Relaxed structures from a DFT study of SiCl2I adsorbed on Si-terminated C54-TiSi2(111)

They can include metastable forms and reference structures, such as a clean host or a free molecule. Learned potentials proposed many of the starting structures, and made any amorphous part.

A slab (Cl2ISi49Ti24), relaxed in rev-vdW-DF2 with the first 30 atoms held:
76
Lattice="11.8869 0 0 -3.2621 11.4608 0 0 0 22.5" pbc="T T F"
Si 0.07 2.651 6
Si 6.014 2.651 6
Si 2.945 6.471 6
Si 8.889 6.471 6
Si -0.123 10.292 6
Si 5.82 10.292 6
Si 3.042 1.896 6.934
Si 8.986 1.896 6.934
Si -0.026 5.716 6.934
Si 5.917 5.716 6.934
Si 2.849 9.536 6.934
Si 8.792 9.536 6.934
Ti 5.072 0.384 7.256
Ti 11.016 0.384 7.256
Ti 2.004 4.204 7.256
Ti 7.947 4.204 7.256
Ti -1.065 8.024 7.256
Ti 4.879 8.024 7.256
Ti -0.968 3.448 8.19
Ti 4.975 3.448 8.19
Ti 1.907 7.269 8.19
Ti 7.85 7.269 8.19
Ti -1.162 11.089 8.19
Ti 4.782 11.089 8.19
Si 1.062 1.936 8.512
Si 7.005 1.936 8.512
Si 3.937 5.757 8.512
Si 9.88 5.757 8.512
Si 0.868 9.577 8.512
Si 6.812 9.577 8.512
Si 0.915 5.044 9.439
Si 3.998 1.211 9.458
Si 9.933 1.203 9.457
Si 6.875 5.032 9.456
Si -2.142 8.851 9.46
Si 3.799 8.851 9.456
Si 2.917 3.453 9.735
Si 8.87 3.455 9.735
Si -0.146 7.283 9.731
Si 5.794 7.271 9.732
Si 2.731 11.097 9.738
Si 8.665 11.09 9.73
Si -0.047 2.717 10.524
Si 5.907 2.705 10.532
Si 8.768 6.523 10.54
Si -0.239 10.334 10.542
Si 5.689 10.335 10.543
Si 2.809 6.526 10.552
Ti 1.986 1.169 11.105
Ti 7.937 1.186 11.143
Ti -1.076 5.012 11.136
Ti 4.869 5.005 11.123
Ti 1.797 8.828 11.12
Ti 7.742 8.824 11.126
Ti 4.935 0.448 11.902
Ti 10.869 0.437 11.903
Ti 1.869 4.254 11.944
Ti 7.806 4.272 11.893
Ti -1.195 8.08 11.903
Ti 4.723 8.079 11.895
Si 0.803 6.583 12.245
Si 3.791 2.73 12.254
Si 9.765 2.757 12.259
Si 6.685 6.571 12.264
Si -2.321 10.382 12.251
Si 3.618 10.384 12.267
Si 0.203 2.56 12.863
Si 6.117 2.634 12.896
Si 9.024 6.425 12.9
Si 5.951 10.238 12.905
Si 0.006 10.269 12.905
Si 3.168 6.334 12.962
Si 2.041 3.924 14.487
Cl 2.357 2.069 15.447
Cl 0.451 4.759 15.604
I 3.997 5.321 15.607

A slab (Cl2ISi49Ti24), relaxed in rev-vdW-DF2 with the first 30 atoms held:
76
Lattice="11.8869 0 0 -3.2621 11.4608 0 0 0 22.5" pbc="T T F"
Si 0.07 2.651 6
Si 6.014 2.651 6
Si 2.945 6.471 6
Si 8.889 6.471 6
Si -0.123 10.292 6
Si 5.82 10.292 6
Si 3.042 1.896 6.934
Si 8.986 1.896 6.934
Si -0.026 5.716 6.934
Si 5.917 5.716 6.934
Si 2.849 9.536 6.934
Si 8.792 9.536 6.934
Ti 5.072 0.384 7.256
Ti 11.016 0.384 7.256
Ti 2.004 4.204 7.256
Ti 7.947 4.204 7.256
Ti -1.065 8.024 7.256
Ti 4.879 8.024 7.256
Ti -0.968 3.448 8.19
Ti 4.975 3.448 8.19
Ti 1.907 7.269 8.19
Ti 7.85 7.269 8.19
Ti -1.162 11.089 8.19
Ti 4.782 11.089 8.19
Si 1.062 1.936 8.512
Si 7.005 1.936 8.512
Si 3.937 5.757 8.512
Si 9.88 5.757 8.512
Si 0.868 9.577 8.512
Si 6.812 9.577 8.512
Si 6.858 5.044 9.439
Si 3.989 1.203 9.457
Si 9.942 1.211 9.459
Si 0.932 5.032 9.457
Si -2.144 8.851 9.456
Si 3.801 8.851 9.459
Si 2.927 3.454 9.735
Si 8.86 3.453 9.735
Si -0.149 7.271 9.732
Si 5.797 7.283 9.731
Si 2.722 11.09 9.73
Si 8.674 11.097 9.738
Si -0.037 2.705 10.532
Si 5.896 2.717 10.524
Si 2.824 6.523 10.54
Si -0.254 10.335 10.543
Si 5.704 10.334 10.542
Si 8.753 6.526 10.551
Ti 1.994 1.186 11.143
Ti 7.929 1.169 11.105
Ti -1.075 5.005 11.124
Ti 4.867 5.012 11.136
Ti 1.798 8.824 11.127
Ti 7.74 8.827 11.12
Ti 4.925 0.437 11.903
Ti 10.878 0.448 11.902
Ti 1.863 4.272 11.893
Ti 7.812 4.254 11.944
Ti -1.22 8.079 11.895
Ti 4.748 8.08 11.903
Si 6.747 6.583 12.244
Si 9.735 2.73 12.255
Si 3.82 2.757 12.26
Si 0.742 6.571 12.264
Si -2.325 10.384 12.268
Si 3.623 10.382 12.252
Si 0.173 2.633 12.896
Si 6.146 2.561 12.862
Si 3.081 6.425 12.901
Si 0.008 10.238 12.905
Si 5.949 10.269 12.905
Si 9.111 6.335 12.962
Si 7.977 3.925 14.488
Cl 8.305 2.073 15.447
Cl 6.383 4.751 15.606
I 9.925 5.335 15.608

A slab (Cl2ISi49Ti24), relaxed in rev-vdW-DF2 with the first 30 atoms held:
76
Lattice="11.8869 0 0 -3.2621 11.4608 0 0 0 22.5" pbc="T T F"
Si 0.07 2.651 6
Si 6.014 2.651 6
Si 2.945 6.471 6
Si 8.889 6.471 6
Si -0.123 10.292 6
Si 5.82 10.292 6
Si 3.042 1.896 6.934
Si 8.986 1.896 6.934
Si -0.026 5.716 6.934
Si 5.917 5.716 6.934
Si 2.849 9.536 6.934
Si 8.792 9.536 6.934
Ti 5.072 0.384 7.256
Ti 11.016 0.384 7.256
Ti 2.004 4.204 7.256
Ti 7.947 4.204 7.256
Ti -1.065 8.024 7.256
Ti 4.879 8.024 7.256
Ti -0.968 3.448 8.19
Ti 4.975 3.448 8.19
Ti 1.907 7.269 8.19
Ti 7.85 7.269 8.19
Ti -1.162 11.089 8.19
Ti 4.782 11.089 8.19
Si 1.062 1.936 8.512
Si 7.005 1.936 8.512
Si 3.937 5.757 8.512
Si 9.88 5.757 8.512
Si 0.868 9.577 8.512
Si 6.812 9.577 8.512
Si 6.857 5.045 9.442
Si 3.989 1.204 9.456
Si 9.941 1.21 9.459
Si 0.93 5.033 9.455
Si -2.142 8.85 9.459
Si 3.8 8.852 9.458
Si 2.925 3.455 9.734
Si 8.855 3.454 9.734
Si -0.147 7.273 9.735
Si 5.797 7.282 9.737
Si 2.72 11.091 9.731
Si 8.673 11.095 9.739
Si -0.035 2.705 10.529
Si 5.892 2.711 10.529
Si 2.821 6.525 10.54
Si 8.764 6.517 10.531
Si -0.253 10.337 10.543
Si 5.703 10.331 10.541
Ti 1.994 1.186 11.141
Ti 7.928 1.169 11.1
Ti -1.068 5.003 11.121
Ti 4.861 5.006 11.127
Ti 1.796 8.826 11.125
Ti 7.74 8.819 11.134
Ti 4.921 0.447 11.9
Ti 10.876 0.448 11.902
Ti 1.859 4.273 11.893
Ti -1.208 8.088 11.896
Ti 4.727 8.093 11.899
Ti 7.811 4.255 11.951
Si 9.732 2.733 12.25
Si 3.82 2.759 12.261
Si 0.738 6.571 12.274
Si 6.674 6.575 12.257
Si -2.327 10.385 12.266
Si 3.613 10.394 12.258
Si 0.172 2.632 12.892
Si 6.146 2.584 12.879
Si 3.081 6.42 12.902
Si 9.024 6.422 12.89
Si 0.009 10.247 12.905
Si 5.939 10.277 12.904
Si 8.199 3.885 14.498
Cl 8.166 1.951 15.371
Cl 9.943 4.688 15.429
I 6.362 5.1 15.788

A slab (Cl2ISi49Ti24), relaxed in rev-vdW-DF2 with the first 30 atoms held:
76
Lattice="11.8869 0 0 -3.2621 11.4608 0 0 0 22.5" pbc="T T F"
Si 0.07 2.651 6
Si 6.014 2.651 6
Si 2.945 6.471 6
Si 8.889 6.471 6
Si -0.123 10.292 6
Si 5.82 10.292 6
Si 3.042 1.896 6.934
Si 8.986 1.896 6.934
Si -0.026 5.716 6.934
Si 5.917 5.716 6.934
Si 2.849 9.536 6.934
Si 8.792 9.536 6.934
Ti 5.072 0.384 7.256
Ti 11.016 0.384 7.256
Ti 2.004 4.204 7.256
Ti 7.947 4.204 7.256
Ti -1.065 8.024 7.256
Ti 4.879 8.024 7.256
Ti -0.968 3.448 8.19
Ti 4.975 3.448 8.19
Ti 1.907 7.269 8.19
Ti 7.85 7.269 8.19
Ti -1.162 11.089 8.19
Ti 4.782 11.089 8.19
Si 1.062 1.936 8.512
Si 7.005 1.936 8.512
Si 3.937 5.757 8.512
Si 9.88 5.757 8.512
Si 0.868 9.577 8.512
Si 6.812 9.577 8.512
Si 0.911 5.044 9.439
Si 4 1.211 9.458
Si 9.934 1.203 9.453
Si 6.875 5.031 9.457
Si 3.804 8.849 9.46
Si -2.145 8.852 9.456
Si 2.913 3.452 9.737
Si 8.87 3.454 9.73
Si -0.149 7.284 9.732
Si 5.797 7.271 9.735
Si 2.732 11.094 9.74
Si 8.665 11.092 9.726
Si 5.91 2.701 10.529
Si 2.822 6.509 10.532
Si 8.763 6.527 10.54
Si -0.238 10.331 10.543
Si 5.691 10.337 10.543
Si -0.055 2.725 10.558
Ti 1.987 1.175 11.1
Ti 7.946 1.19 11.147
Ti -1.089 5.017 11.109
Ti 4.878 4.998 11.126
Ti 1.8 8.817 11.134
Ti 7.738 8.826 11.125
Ti 4.935 0.446 11.902
Ti 10.868 0.436 11.894
Ti 7.825 4.262 11.898
Ti -1.217 8.094 11.899
Ti 4.74 8.083 11.899
Ti 1.852 4.248 11.952
Si 0.729 6.578 12.231
Si -2.322 10.39 12.241
Si 3.789 2.731 12.257
Si 9.837 2.764 12.254
Si 6.689 6.561 12.271
Si 3.621 10.385 12.266
Si 6.118 2.635 12.891
Si 3.078 6.422 12.886
Si 9.032 6.418 12.899
Si 5.955 10.243 12.906
Si 0 10.277 12.908
Si 0.297 2.481 12.952
Si 2.154 4.027 14.502
Cl 3.963 4.475 15.517
I 1.623 1.692 15.553
Cl 0.77 5.203 15.588

A slab (Cl2ISi49Ti24), relaxed in rev-vdW-DF2 with the first 30 atoms held:
76
Lattice="11.8869 0 0 -3.2621 11.4608 0 0 0 22.5" pbc="T T F"
Si 0.07 2.651 6
Si 6.014 2.651 6
Si 2.945 6.471 6
Si 8.889 6.471 6
Si -0.123 10.292 6
Si 5.82 10.292 6
Si 3.042 1.896 6.934
Si 8.986 1.896 6.934
Si -0.026 5.716 6.934
Si 5.917 5.716 6.934
Si 2.849 9.536 6.934
Si 8.792 9.536 6.934
Ti 5.072 0.384 7.256
Ti 11.016 0.384 7.256
Ti 2.004 4.204 7.256
Ti 7.947 4.204 7.256
Ti -1.065 8.024 7.256
Ti 4.879 8.024 7.256
Ti -0.968 3.448 8.19
Ti 4.975 3.448 8.19
Ti 1.907 7.269 8.19
Ti 7.85 7.269 8.19
Ti -1.162 11.089 8.19
Ti 4.782 11.089 8.19
Si 1.062 1.936 8.512
Si 7.005 1.936 8.512
Si 3.937 5.757 8.512
Si 9.88 5.757 8.512
Si 0.868 9.577 8.512
Si 6.812 9.577 8.512
Si 9.926 1.225 9.442
Si 3.998 1.213 9.455
Si 0.927 5.03 9.459
Si 6.868 5.032 9.458
Si 3.795 8.845 9.456
Si -2.139 8.851 9.459
Si 2.921 3.453 9.735
Si 8.866 3.462 9.738
Si -0.145 7.275 9.739
Si 5.789 7.271 9.731
Si 2.731 11.096 9.734
Si 8.662 11.094 9.733
Si -0.053 2.697 10.53
Si 5.89 2.705 10.54
Si 2.816 6.517 10.542
Si 8.771 6.511 10.541
Si -0.228 10.345 10.529
Si 5.698 10.352 10.53
Ti 2.001 1.183 11.121
Ti 7.93 1.187 11.127
Ti -1.079 4.999 11.135
Ti 4.864 5.007 11.125
Ti 1.801 8.827 11.142
Ti 7.734 8.81 11.1
Ti 4.928 0.453 11.893
Ti 1.861 4.269 11.896
Ti 7.795 4.273 11.899
Ti -1.204 8.089 11.902
Ti 4.729 8.088 11.9
Ti 10.881 0.436 11.951
Si -2.348 10.374 12.249
Si 3.807 2.751 12.274
Si 9.742 2.756 12.259
Si 0.742 6.566 12.266
Si 6.681 6.574 12.258
Si 3.628 10.401 12.262
Si 0.205 2.605 12.889
Si 6.149 2.601 12.902
Si 3.078 6.428 12.905
Si 9.007 6.458 12.904
Si 5.955 10.225 12.881
Si -0.022 10.273 12.892
Si 11.279 0.07 14.497
Cl 1.139 0.868 15.425
Cl 7.98 9.596 15.371
I 9.448 1.291 15.789
